Relaxed structures: F-43m AlP(110) on P4mm BaTiO3(110)

1 cell of AlP(110) on 1 of BaTiO3(110), with [1-10] along [001]; the film is strained by +4.5% and +2.9% in the plane and −1.6% along its normal. The learned potential PET-MAD placed the film on the substrate, for up to three pairs of terminations. DFT then relaxed up to 6 Å on each side of the interface, with the rest of the substrate held and the rest of the film rigid, and the same atoms of each slab alone.

The interface (10 Al, 7 Ba, 21 O, 10 P and 7 Ti atoms), relaxed in r2SCAN+rVV10:
55
Lattice="4.0379 0 0 0 5.6231 0 0 0 51.2" pbc="T T F"
O 1.973 1.396 6.521
Ba 4.036 5.618 7.543
O 3.964 2.929 7.704
Ti 2.059 2.592 7.785
O 1.956 4.353 9.028
O 1.985 1.456 9.192
Ba 0.016 2.79 10.541
Ti 2.103 5.542 10.498
O 3.947 5.612 10.496
O 1.974 1.406 11.924
O 1.974 4.217 11.924
Ba 0.013 0 13.329
Ti 2.087 2.812 13.329
O 3.953 2.812 13.329
O 1.974 1.406 14.735
O 1.974 4.217 14.735
Ti 2.087 0 16.141
O 3.953 0 16.141
Ba 0.013 2.812 16.141
O 1.974 1.406 17.547
O 1.974 4.217 17.547
Ba 0.013 0 18.953
Ti 2.087 2.812 18.953
O 3.953 2.812 18.953
O 1.97 1.434 20.356
O 1.977 4.234 20.404
Ba 0.021 2.828 21.719
O 3.934 0.027 21.781
Ti 2.109 5.605 21.784
O 1.967 1.485 23.13
O 1.934 4.411 23.306
Ti 2.117 2.773 24.398
O 3.933 2.911 24.384
Ba 0.007 0.121 24.871
O 1.915 1.725 25.922
Al 1.845 2.564 27.533
P 3.851 3.879 27.459
P 1.836 1.019 29.344
Al 3.855 5.284 29.34
Al 1.84 2.485 31.236
P 3.859 3.847 31.258
P 1.841 1.04 33.145
Al 3.859 5.296 33.144
Al 1.84 2.485 35.044
P 3.86 3.851 35.045
P 1.841 1.04 36.946
Al 3.859 5.296 36.944
Al 1.84 2.485 38.844
P 3.86 3.851 38.846
Al 3.862 5.308 40.726
P 1.844 1.062 40.755
P 3.866 3.843 42.645
Al 1.849 2.49 42.709
Al 3.863 0.073 44.087
P 1.847 1.14 44.655

The strained slab of F-43m AlP(110) alone (10 Al and 10 P atoms), relaxed in r2SCAN+rVV10:
20
Lattice="4.0379 0 0 0 5.6231 0 0 0 30.72" pbc="T T F"
P 3.878 3.947 6.699
Al 1.857 2.878 7.267
Al 3.881 5.293 8.647
P 1.86 1.025 8.708
Al 1.857 2.485 10.631
P 3.877 3.863 10.601
P 1.854 1.027 12.511
Al 3.872 5.284 12.509
Al 1.853 2.472 14.41
P 3.873 3.838 14.411
P 1.854 1.027 16.311
Al 3.872 5.284 16.31
Al 1.853 2.472 18.21
P 3.873 3.838 18.211
P 1.857 1.049 20.12
Al 3.875 5.295 20.091
P 3.879 3.83 22.011
Al 1.862 2.477 22.075
Al 3.876 0.06 23.452
P 1.859 1.127 24.021
